Relaxed structures: BaSi on Ge(110)

The contact is strained to fit the semiconductor's face, in one or more orientations, and the learned potential PET-MAD chose the terminations. DFT then relaxed each cell, with the semiconductor's middle held.

A periodic cell with two interfaces (Ba26Ge103Si16), relaxed in r2SCAN:
145
Lattice="4.0133 5.6757 0 -12.0399 5.6757 0 3.7753 -0.2866 42.9901" pbc="T T T"
Ge -6.02 2.838 0
Ge -2.007 2.838 0
Ge 2.007 2.838 0
Ge -8.027 4.257 0
Ge -4.013 4.257 0
Ge 0 4.257 0
Ge -6.02 8.514 0
Ge -8.027 9.932 0
Ge -2.007 1.419 2.007
Ge -8.027 5.676 2.007
Ge -4.013 5.676 2.007
Ge 0 5.676 2.007
Ge 4.013 5.676 2.007
Ge -10.033 7.095 2.007
Ge -6.02 7.095 2.007
Ge -2.007 7.095 2.007
Ge -2.007 2.838 4.013
Ge 2.007 2.838 4.013
Ge -8.027 4.257 4.013
Ge -4.013 4.257 4.013
Ge 0 4.257 4.013
Ge -6.02 8.514 4.013
Ge -2.007 8.513 4.013
Ge -8.027 9.932 4.013
Ge -2.007 1.419 6.02
Ge -8.027 5.676 6.02
Ge -4.013 5.676 6.02
Ge 0 5.676 6.02
Ge 4.013 5.676 6.02
Ge -10.033 7.095 6.02
Ge -6.02 7.095 6.02
Ge -2.007 7.095 6.02
Ge 1.95 2.895 8.01
Ge -0.064 4.313 8.049
Ge -6.028 8.487 7.985
Ge -8.034 9.951 8.046
Ge -1.981 2.77 8.055
Ge -3.981 4.249 8.075
Ge -8.013 4.294 8.06
Ge -1.998 8.499 8.066
Ge -5.923 6.227 9.14
Ge -0.089 5.664 10.101
Ge 3.839 5.685 10.119
Ge -9.934 7.234 10.104
Ge -2.178 1.506 10.163
Ge -8.06 5.684 10.216
Ge -1.954 7.37 10.248
Ge -3.693 5.551 10.255
Ba -5.175 8.514 11.119
Ge 3.184 3.599 11.617
Ba -0.232 3.143 12.11
Ge -3.035 4.74 12.633
Ba -6.213 4.812 12.777
Ba -0.042 6.94 13.022
Ge -7.704 7.913 13.371
Ba -10.392 5.806 13.762
Ge -3.388 6.902 13.912
Ge 2.685 4.204 14.043
Ge -5.433 8.415 14.372
Ge 0.645 3.295 15.316
Ge -5.27 6.231 15.61
Ba -2.201 4.91 16.426
Ba 2.798 6.353 16.642
Ba -3.165 9.145 16.65
Ba -8.115 7.906 16.66
Si -0.129 7.799 17.729
Si -6.164 10.751 17.734
Si 0.923 3.553 17.753
Si -5.087 6.461 18.001
Si 1.35 1.447 19.116
Si -4.644 4.247 19.121
Si 0.303 5.69 19.058
Si -5.628 8.652 19.15
Ba -1.643 2.877 19.984
Ba 3.381 4.304 20.028
Ba -7.688 5.73 20.028
Ba -2.578 7.139 20.064
Ba 1.338 1.472 22.728
Ba -4.649 4.256 22.695
Ba 0.42 5.706 22.693
Ba -5.65 8.568 22.705
Si -7.607 5.74 23.583
Si -2.653 7.073 23.603
Si -1.662 2.813 23.666
Si 3.401 4.378 23.688
Si 3.838 2.184 24.889
Si -2.049 4.953 24.878
Si -3.149 9.209 24.914
Si 2.833 6.478 25.09
Ba -5.231 6.35 26.026
Ba -5.986 10.767 26.091
Ba 0.996 3.647 26.198
Ba -0.387 7.733 26.192
Ge -2.404 4.672 27.272
Ge 4.163 2.564 27.364
Ge -7.621 6.096 28.705
Ge 2.242 1.571 28.758
Ge -0.518 5.41 28.762
Ba 2.588 7.31 28.771
Ba -3.693 6.113 29.923
Ba 5.61 4.179 30.245
Ge -0.949 4.207 30.862
Ba -2.375 9.644 30.922
Ge -3.262 3.337 31.327
Ge 3.612 6.336 31.64
Ba 2.025 3.141 31.781
Ge -6.393 6.874 32.658
Ge -8.538 5.196 32.84
Ge 1.54 7.109 32.756
Ge -0.397 5.527 32.927
Ge -2.383 6.966 32.851
Ge -4.221 5.314 33.051
Ge 5.191 5.998 33.495
Ge 1.715 2.498 34.918
Ge -0.26 4.016 34.907
Ge 4.002 4.048 34.889
Ge -6.181 8.09 34.879
Ge -2.246 2.542 34.954
Ge -4.27 3.922 35.035
Ge -2.277 8.208 34.97
Ge -4.263 9.633 34.962
Ge 1.769 1.132 36.97
Ge -8.265 5.389 36.97
Ge -4.251 5.389 36.97
Ge -0.238 5.389 36.97
Ge 3.775 5.389 36.97
Ge -6.258 6.808 36.97
Ge -2.245 6.808 36.97
Ge 1.769 6.808 36.97
Ge -2.245 2.551 38.977
Ge 1.769 2.551 38.977
Ge -4.251 3.97 38.977
Ge -0.238 3.97 38.977
Ge 3.775 3.97 38.977
Ge -6.258 8.227 38.977
Ge -2.245 8.227 38.977
Ge -4.251 9.646 38.977
Ge 1.769 1.132 40.983
Ge -8.265 5.389 40.983
Ge -4.251 5.389 40.983
Ge -0.238 5.389 40.983
Ge 3.775 5.389 40.983
Ge -6.258 6.808 40.983
Ge -2.245 6.808 40.983
Ge 1.769 6.808 40.983

A periodic cell with two interfaces (Ba25Ge113Si18), relaxed in r2SCAN:
156
Lattice="8.0266 5.6757 0 -8.0266 5.6757 0 4.9154 -0.121 43.9798" pbc="T T T"
Ge -2.007 2.838 0
Ge 2.007 2.838 0
Ge -4.013 4.257 0
Ge 0 4.257 0
Ge 4.013 4.257 0
Ge -2.007 8.514 0
Ge 2.007 8.514 0
Ge 0 9.932 0
Ge 2.007 1.419 2.007
Ge -4.013 5.676 2.007
Ge 0 5.676 2.007
Ge 4.013 5.676 2.007
Ge 8.027 5.676 2.007
Ge -2.007 7.095 2.007
Ge 2.007 7.095 2.007
Ge 6.02 7.095 2.007
Ge -2.007 2.838 4.013
Ge 2.007 2.838 4.013
Ge -4.013 4.257 4.013
Ge 0 4.257 4.013
Ge 4.013 4.257 4.013
Ge -2.007 8.514 4.013
Ge 2.007 8.514 4.013
Ge 0 9.932 4.013
Ge 2.007 1.419 6.02
Ge -4.013 5.676 6.02
Ge 0 5.676 6.02
Ge 4.013 5.676 6.02
Ge 8.027 5.676 6.02
Ge -2.007 7.095 6.02
Ge 2.007 7.095 6.02
Ge 6.02 7.095 6.02
Ge 2.046 2.853 7.953
Ge -0.001 4.21 7.953
Ge -4 4.259 8.033
Ge 1.999 8.533 8.029
Ge -0.011 9.926 8.039
Ge -2.014 2.798 8.067
Ge 4.052 4.283 8.102
Ge -1.977 8.475 8.074
Ge 1.915 1.391 9.895
Ge 0.187 5.494 10.009
Ge 7.924 5.7 10.021
Ge -3.976 5.653 10.084
Ge 4.07 5.849 10.07
Ge 2.005 7.183 10.086
Ge -1.939 7.095 10.182
Ge 6.077 7.345 10.26
Ge 1.414 3.385 11.299
Ge -3.772 3.88 11.906
Ge 3.648 4.269 12.021
Ge -2.055 8.629 12.241
Ge 0.023 10.082 12.155
Ge 2.01 8.437 12.271
Ba -4.637 6.849 13.075
Ba -0.134 6.069 13.226
Ge 0.279 2.803 13.378
Ba 5.232 6.798 13.377
Ge 8.562 6.063 14.21
Ge -3.046 4.178 14.336
Ge 2.422 3.963 14.512
Ba 5.404 3.6 15.518
Ba 2.097 9.239 15.545
Si -2.985 5.931 16.006
Si 2.227 5.823 16.088
Ba -0.459 3.635 16.256
Si 7.296 6.113 16.284
Ba 2.272 1.23 17.595
Ba -0.391 6.843 18.005
Ba 4.762 6.891 17.956
Si 7.638 4.541 18.066
Si -3.157 4.637 18.06
Si 2.229 4.574 18.204
Ba 4.92 3.716 20.041
Ba -0.46 3.69 20.142
Si -3.088 6.023 20.08
Si 7.596 5.977 20.07
Ba 2.263 9.455 20.068
Si 2.222 6.012 20.174
Ba 2.246 1.245 22.134
Si -3.112 4.66 22.131
Si 2.229 4.655 22.203
Si 7.598 4.656 22.151
Ba -0.449 6.933 22.223
Ba 4.912 6.895 22.177
Si 7.571 6.017 24.222
Si -3.125 6.062 24.182
Ba -0.456 3.788 24.338
Ba 4.908 3.763 24.259
Si 2.27 6.011 24.264
Ba 2.253 9.461 24.311
Si 2.29 4.503 26.281
Si 7.538 4.506 26.255
Si -3.124 4.847 26.255
Ba 4.912 7.168 26.376
Ba 2.116 1.107 26.466
Ba -0.316 6.781 26.482
Ba 4.912 3.125 28.249
Ge 7.158 6.017 28.241
Ge 2.675 6.018 28.253
Ba 1.974 9.398 28.748
Ba -0.159 3.716 28.756
Ge 2.423 1.644 29.621
Ge 4.918 5.879 29.645
Ge -0.616 7.325 29.623
Ge 1.397 6.215 30.407
Ge 8.434 6.214 30.402
Ge 4.917 8.194 30.359
Ba -3.109 5.684 30.881
Ge 4.916 4.228 31.737
Ge 2.894 2.747 31.828
Ge 6.938 2.748 31.831
Ge 2.736 8.017 31.756
Ge 7.095 8.016 31.756
Ge 0.914 4.2 31.978
Ge 8.918 4.201 31.975
Ge 3.024 1.281 33.921
Ge -3.112 5.314 33.892
Ge 4.915 5.541 33.868
Ge -1.219 6.956 33.921
Ge 0.827 5.575 34.01
Ge 9.005 5.575 34.008
Ge 2.886 6.941 33.964
Ge 6.945 6.94 33.964
Ge 2.921 2.715 35.925
Ge 6.911 2.715 35.924
Ge 4.916 4.146 35.924
Ge 0.897 4.117 35.973
Ge 8.934 4.117 35.972
Ge 2.921 8.392 35.958
Ge 6.911 8.392 35.958
Ge 4.916 9.816 35.992
Ge 2.909 1.298 37.96
Ge -3.111 5.555 37.96
Ge 0.902 5.555 37.96
Ge 4.915 5.555 37.96
Ge 8.929 5.555 37.96
Ge -1.105 6.974 37.96
Ge 2.909 6.974 37.96
Ge 6.922 6.974 37.96
Ge 2.909 2.717 39.967
Ge 6.922 2.717 39.967
Ge 0.902 4.136 39.967
Ge 4.915 4.136 39.967
Ge 8.929 4.136 39.967
Ge 2.909 8.392 39.967
Ge 6.922 8.392 39.967
Ge 4.915 9.811 39.967
Ge 2.909 1.298 41.973
Ge -3.111 5.555 41.973
Ge 0.902 5.555 41.973
Ge 4.915 5.555 41.973
Ge 8.929 5.555 41.973
Ge -1.105 6.974 41.973
Ge 2.909 6.974 41.973
Ge 6.922 6.974 41.973
